Relaxed surfaces of Rh2SnTe (Pmn21)

Miller indices refer to the conventional cell with roughly a = 3.9 Å, b = 5.9 Å, c = 6.4 Å. A slab's termination, or an adsorbate's site, needn't be the most stable one. Unless it was free, the lattice is the bulk crystal's, which may come from another functional.

A (101) slab (12 Rh, 6 Sn and 6 Te atoms), relaxed in r2SCAN+rVV10 with the first 14 atoms held:
24
Lattice="5.9983 0 0 0 7.4594 0 0 0 23.2568" pbc="T T F"
Te 3.393 1.127 5.899
Te 2.605 4.857 5.899
Rh 1.527 2.663 6.994
Rh 4.472 6.393 6.994
Rh 4.331 3.248 7.264
Rh 1.667 6.978 7.264
Sn 5.707 1.103 8.115
Sn 0.291 4.833 8.115
Te 2.634 2.913 9.242
Te 3.365 6.643 9.242
Rh 1.479 0.691 10.166
Rh 4.52 4.421 10.166
Rh 4.44 1.299 10.538
Rh 1.558 5.029 10.538
Sn 0.244 2.898 11.446
Sn 5.755 6.627 11.446
Te 2.635 0.951 12.671
Te 3.363 4.681 12.671
Rh 4.58 2.455 13.467
Rh 1.418 6.185 13.467
Rh 1.519 3.144 13.644
Rh 4.479 6.874 13.644
Sn 0.318 0.937 14.759
Sn 5.68 4.667 14.759

A (101) slab with H added as an adsorbate (1 H, 12 Rh, 6 Sn and 6 Te atoms), relaxed in r2SCAN+rVV10 with the first 14 atoms held:
25
Lattice="5.9983 0 0 0 7.4594 0 0 0 23.2568" pbc="T T F"
Sn 0.322 0.914 5.961
Sn 5.677 4.644 5.961
Rh 1.536 3.121 7.046
Rh 4.463 6.85 7.046
Rh 4.584 2.436 7.258
Rh 1.414 6.165 7.258
Te 2.643 0.931 8.066
Te 3.356 4.661 8.066
Sn 0.279 2.894 9.242
Sn 5.719 6.624 9.242
Rh 4.44 1.299 10.219
Rh 1.558 5.029 10.219
Rh 1.479 0.691 10.591
Rh 4.52 4.421 10.591
Te 2.662 2.886 11.472
Te 3.314 6.61 11.469
Sn 5.694 1.057 12.609
Sn 0.303 4.858 12.604
Rh 4.417 3.198 13.538
Rh 1.652 6.977 13.485
Rh 4.447 6.38 13.713
Rh 1.491 2.698 13.783
H 5.863 2.992 14.53
Te 3.352 1.091 14.858
Te 2.602 4.877 14.877

A (101) slab with H added as an adsorbate (1 H, 12 Rh, 6 Sn and 6 Te atoms), relaxed in r2SCAN+rVV10 with the first 14 atoms held:
25
Lattice="5.9983 0 0 0 7.4594 0 0 0 23.2568" pbc="T T F"
Te 3.393 1.127 5.899
Te 2.605 4.857 5.899
Rh 1.527 2.663 6.994
Rh 4.472 6.393 6.994
Rh 4.331 3.248 7.264
Rh 1.667 6.978 7.264
Sn 5.707 1.103 8.115
Sn 0.291 4.833 8.115
Te 2.634 2.913 9.242
Te 3.365 6.643 9.242
Rh 1.479 0.691 10.166
Rh 4.52 4.421 10.166
Rh 4.44 1.299 10.538
Rh 1.558 5.029 10.538
Sn 0.264 2.896 11.442
Sn 5.757 6.628 11.449
Te 2.626 0.912 12.648
Te 3.366 4.666 12.651
Rh 4.53 2.408 13.516
Rh 1.431 6.162 13.453
Rh 1.523 3.114 13.655
Rh 4.485 6.833 13.656
Sn 0.346 0.904 14.79
Sn 5.724 4.669 14.803
H 4.224 2.698 15.04

A (101) slab (12 Rh, 6 Sn and 6 Te atoms), relaxed in HSE06+D4 with the first 14 atoms held:
24
Lattice="5.9983 0 0 0 7.4594 0 0 0 23.2568" pbc="T T F"
Sn 0.322 0.914 5.961
Sn 5.677 4.644 5.961
Rh 1.536 3.121 7.046
Rh 4.463 6.85 7.046
Rh 4.584 2.436 7.258
Rh 1.414 6.165 7.258
Te 2.643 0.931 8.066
Te 3.356 4.661 8.066
Sn 0.279 2.894 9.242
Sn 5.719 6.624 9.242
Rh 4.44 1.299 10.219
Rh 1.558 5.029 10.219
Rh 1.479 0.691 10.591
Rh 4.52 4.421 10.591
Te 2.674 2.874 11.396
Te 3.324 6.604 11.396
Sn 5.704 1.021 12.579
Sn 0.295 4.751 12.579
Rh 4.329 3.156 13.373
Rh 1.669 6.886 13.373
Rh 1.551 2.597 13.61
Rh 4.447 6.327 13.61
Te 3.393 1.039 14.691
Te 2.605 4.769 14.691

A (101) slab with H added as an adsorbate (1 H, 12 Rh, 6 Sn and 6 Te atoms), relaxed in HSE06+D4 with the first 14 atoms held:
25
Lattice="5.9983 0 0 0 7.4594 0 0 0 23.2568" pbc="T T F"
Sn 0.322 0.914 5.961
Sn 5.677 4.644 5.961
Rh 1.536 3.121 7.046
Rh 4.463 6.85 7.046
Rh 4.584 2.436 7.258
Rh 1.414 6.165 7.258
Te 2.643 0.931 8.066
Te 3.356 4.661 8.066
Sn 0.279 2.894 9.242
Sn 5.719 6.624 9.242
Rh 4.44 1.299 10.219
Rh 1.558 5.029 10.219
Rh 1.479 0.691 10.591
Rh 4.52 4.421 10.591
Te 2.652 2.891 11.409
Te 3.327 6.616 11.41
Sn 5.695 1.04 12.561
Sn 0.293 4.843 12.555
Rh 4.394 3.165 13.44
Rh 1.657 6.953 13.39
Rh 4.435 6.374 13.636
Rh 1.489 2.7 13.694
H 5.848 2.979 14.415
Te 3.346 1.077 14.731
Te 2.579 4.871 14.755
